Relaxed point defects in Ti6PdGe (Pm-3)

Each is one defect in a periodic cell, named by the atoms that it adds and removes. Nearby atoms may have rearranged, and its site needn't be the most stable one. Unless it was free, the lattice is the bulk crystal's, which may come from another functional.

One interstitial He atom (Ge8HePd8Ti48), relaxed in r2SCAN with the lattice free:
65
Lattice="10.0894 0 0 0 10.1096 0 0 0 10.0876" pbc="T T T"
Ti 0 2.694 1.118
Ti 5.045 2.506 1.213
Ti 5.045 7.542 1.219
Ti 0 7.588 1.216
He 0 1.333 2.509
Ge 2.531 2.515 2.507
Ge 7.559 2.515 2.507
Ti 3.8 5.039 2.508
Ti 6.289 5.039 2.508
Ti 1.248 5.066 2.508
Ti 8.841 5.066 2.508
Ge 2.535 7.551 2.507
Ge 7.554 7.551 2.507
Ti 1.322 9.979 2.506
Ti 8.767 9.979 2.506
Ti 3.828 10.079 2.507
Ti 6.261 10.079 2.507
Ti 5.045 2.505 3.796
Ti 5.045 7.543 3.801
Ti 0 7.59 3.789
Ti 0 2.692 3.899
Pd 0 0.014 5.025
Ti 2.504 1.232 5.023
Ti 7.585 1.232 5.023
Ti 2.539 3.803 5.038
Ti 7.55 3.803 5.038
Pd 5.045 5.038 5.03
Ti 2.511 6.291 5.033
Ti 7.578 6.291 5.033
Ti 2.534 8.855 5.027
Ti 7.555 8.855 5.027
Pd 5.045 10.094 5.034
Pd 0 5.077 5.053
Ti 0 2.516 6.308
Ti 5.045 2.505 6.273
Ti 0 7.602 6.271
Ti 5.045 7.566 6.274
Ge 2.53 2.515 7.551
Ge 7.56 2.515 7.551
Ti 3.805 5.044 7.551
Ti 6.285 5.044 7.551
Ti 1.242 5.059 7.551
Ti 8.847 5.059 7.551
Ge 2.521 7.573 7.55
Ge 7.568 7.573 7.55
Ti 1.246 10.093 7.551
Ti 3.805 10.093 7.551
Ti 6.284 10.093 7.551
Ti 8.844 10.093 7.551
Ti 0 2.515 8.798
Ti 5.045 2.508 8.823
Ti 0 7.602 8.824
Ti 5.045 7.567 8.832
Pd 0 5.076 10.048
Pd 0 0.014 10.077
Ti 2.504 1.228 10.078
Ti 7.586 1.228 10.078
Ti 2.539 3.799 10.065
Ti 7.55 3.799 10.065
Pd 5.045 5.039 10.072
Ti 2.512 6.287 10.068
Ti 7.577 6.287 10.068
Ti 2.535 8.85 10.074
Ti 7.555 8.85 10.074
Pd 5.045 10.094 10.068
